Relaxed surfaces of GaV3O9 (C2/c)

Miller indices refer to the conventional cell with roughly a = 14.3 Å, b = 7.1 Å, c = 10.2 Å, beta = 126.0°. A slab's termination, or an adsorbate's site, needn't be the most stable one. Unless it was free, the lattice is the bulk crystal's, which may come from another functional.

A (100) slab with H added as an adsorbate (Ga4HO36V12, net moment 1 μB), relaxed in r2SCAN with the first 15 atoms held:
53
Lattice="6.9383 0 0 0 9.9478 0 0 0 25.8553" pbc="T T F"
O 4.392 4.262 6.165
O 2.81 9.029 6.278
Ga 2.753 0.58 7.349
O 3.764 1.994 7.288
O 3.519 6.658 7.388
V 4.565 3.554 7.549
V 2.59 7.906 7.577
O 1.009 0.681 7.826
O 0.909 7.408 7.772
O 6.186 2.731 7.86
O 5.849 5.282 8.154
V 6.896 1.547 8.841
O 3.272 9.178 8.826
O 3.496 4.111 8.877
V 6.876 6.342 8.855
O 5.67 0.509 9.572
O 1.165 5.433 9.726
O 6.078 7.305 9.969
O 0.792 2.267 10.071
V 2.762 4.896 10.237
V 4.135 9.886 10.23
O 3.192 1.194 10.718
O 3.659 6.21 10.727
O 2.607 3.809 11.488
O 4.318 8.8 11.459
Ga 5.167 7.017 11.64
Ga 1.743 2.087 11.772
O 6.046 5.311 11.904
O 0.804 0.361 12.111
O 0.305 3.004 12.702
O 6.627 7.906 12.668
V 6.309 4.285 13.189
O 2.774 1.728 13.341
V 0.575 9.155 13.27
O 4.24 6.808 13.371
O 4.749 3.722 13.74
O 2.115 8.525 13.912
V 3.545 2.672 14.49
O 0.106 5.173 14.514
V 3.35 7.48 14.582
O 6.621 9.768 14.712
O 2.433 3.551 15.303
O 2.618 6.238 15.53
O 4.39 1.647 15.639
O 0.263 2.497 15.643
H 1.204 2.916 15.651
O 4.344 8.313 15.677
V 6.109 1.248 15.874
V 0.948 5.739 15.972
Ga 6.05 8.575 16.222
O 0.132 7.169 16.49
O 6.18 0.134 17.226
O 0.891 4.755 17.199

A (100) slab with H added as an adsorbate (Ga4HO36V12, net moment 1 μB), relaxed in r2SCAN with the first 15 atoms held:
53
Lattice="6.9383 0 0 0 9.9478 0 0 0 25.8553" pbc="T T F"
O 4.392 4.262 6.165
O 2.81 9.029 6.278
Ga 2.753 0.58 7.349
O 3.764 1.994 7.288
O 3.519 6.658 7.388
V 4.565 3.554 7.549
V 2.59 7.906 7.577
O 1.009 0.681 7.826
O 0.909 7.408 7.772
O 6.186 2.731 7.86
O 5.849 5.282 8.154
V 6.896 1.547 8.841
O 3.272 9.178 8.826
O 3.496 4.111 8.877
V 6.876 6.342 8.855
O 5.665 0.516 9.578
O 1.185 5.459 9.727
O 6.063 7.313 9.946
O 0.797 2.273 10.062
V 2.76 4.877 10.248
V 4.139 9.873 10.244
O 3.217 1.177 10.791
O 3.686 6.156 10.769
O 2.551 3.785 11.493
O 4.347 8.773 11.455
Ga 5.214 6.994 11.636
Ga 1.711 2.067 11.779
O 6.131 5.272 11.851
O 0.857 0.348 12.075
O 6.717 7.807 12.609
O 0.212 2.923 12.727
V 6.268 4.257 13.154
V 0.692 9.059 13.179
O 4.391 6.732 13.388
O 2.654 1.817 13.466
O 4.619 3.811 13.62
O 2.275 8.445 13.79
V 3.717 2.588 14.47
V 3.396 7.377 14.539
O 0.05 5.038 14.554
O 6.861 9.585 14.746
O 4.856 1.469 15.084
O 2.556 6.097 15.364
O 4.317 8.212 15.718
V 6.443 1.068 15.848
O 2.892 3.257 15.813
O 0.589 2.247 15.941
H 1.959 2.932 16.013
V 0.918 5.693 15.962
Ga 6.02 8.481 16.217
O 0.123 7.104 16.562
O 6.196 0.05 17.234
O 0.983 4.687 17.169

A (100) slab with H added as an adsorbate (Ga4HO36V12, net moment 1 μB), relaxed in r2SCAN with the first 15 atoms held:
53
Lattice="6.9383 0 0 0 9.9478 0 0 0 25.8553" pbc="T T F"
O 4.392 4.262 6.165
O 2.81 9.029 6.278
Ga 2.753 0.58 7.349
O 3.764 1.994 7.288
O 3.519 6.658 7.388
V 4.565 3.554 7.549
V 2.59 7.906 7.577
O 1.009 0.681 7.826
O 0.909 7.408 7.772
O 6.186 2.731 7.86
O 5.849 5.282 8.154
V 6.896 1.547 8.841
O 3.272 9.178 8.826
O 3.496 4.111 8.877
V 6.876 6.342 8.855
O 5.66 0.52 9.576
O 1.19 5.461 9.719
O 6.078 7.31 9.962
O 0.79 2.269 10.068
V 2.764 4.878 10.247
V 4.134 9.877 10.24
O 3.194 1.172 10.773
O 3.704 6.148 10.768
O 4.335 8.775 11.449
O 2.553 3.785 11.487
Ga 5.21 7.006 11.648
Ga 1.715 2.066 11.786
O 6.186 5.333 11.9
O 0.789 0.373 12.103
O 0.251 2.948 12.743
O 6.658 7.876 12.672
V 6.286 4.269 13.169
V 0.63 9.125 13.243
O 2.698 1.756 13.43
O 4.322 6.75 13.379
O 4.623 3.807 13.531
O 2.229 8.512 13.762
V 3.7 2.63 14.426
V 3.349 7.432 14.522
O 0.001 4.995 14.626
O 6.804 9.655 14.791
O 4.812 1.596 15.2
O 2.491 6.2 15.38
O 2.773 3.411 15.633
O 4.279 8.268 15.68
H 1.896 2.981 15.923
V 6.405 1.138 15.961
V 0.881 5.71 15.999
O 0.637 2.237 16.059
Ga 5.972 8.522 16.234
O 0.029 7.102 16.546
O 0.986 4.752 17.239
O 6.136 0.041 17.297

A (100) slab with H added as an adsorbate (Ga4HO36V12, net moment 1 μB), relaxed in r2SCAN with the first 15 atoms held:
53
Lattice="6.9383 0 0 0 9.9478 0 0 0 25.8553" pbc="T T F"
O 4.392 4.262 6.165
O 2.81 9.029 6.278
Ga 2.753 0.58 7.349
O 3.764 1.994 7.288
O 3.519 6.658 7.388
V 4.565 3.554 7.549
V 2.59 7.906 7.577
O 1.009 0.681 7.826
O 0.909 7.408 7.772
O 6.186 2.731 7.86
O 5.849 5.282 8.154
V 6.896 1.547 8.841
O 3.272 9.178 8.826
O 3.496 4.111 8.877
V 6.876 6.342 8.855
O 5.666 0.517 9.578
O 1.161 5.427 9.721
O 6.081 7.306 9.97
O 0.81 2.265 10.058
V 2.753 4.89 10.236
V 4.135 9.884 10.239
O 3.649 6.207 10.704
O 3.208 1.189 10.775
O 2.577 3.816 11.503
O 4.344 8.789 11.451
Ga 5.18 6.985 11.627
Ga 1.733 2.091 11.78
O 6.009 5.242 11.863
O 0.859 0.321 12.069
O 6.687 7.871 12.637
O 0.19 2.881 12.668
V 6.262 4.214 13.152
V 0.64 9.12 13.232
O 4.276 6.765 13.319
O 2.696 1.841 13.428
O 4.708 3.728 13.84
O 2.174 8.541 13.861
O 0.203 5.03 14.41
V 3.411 7.465 14.546
V 3.477 2.733 14.604
O 6.675 9.744 14.687
O 2.409 3.679 15.402
O 2.695 6.25 15.471
O 4.452 8.283 15.615
O 4.408 1.605 15.661
V 6.053 1.046 15.939
V 1.123 5.417 15.888
Ga 6.18 8.341 16.145
O 0.079 2.278 16.195
O 0.23 6.921 16.306
O 6.183 9.856 17.225
H 1.082 3.665 17.399
O 1.052 4.633 17.457
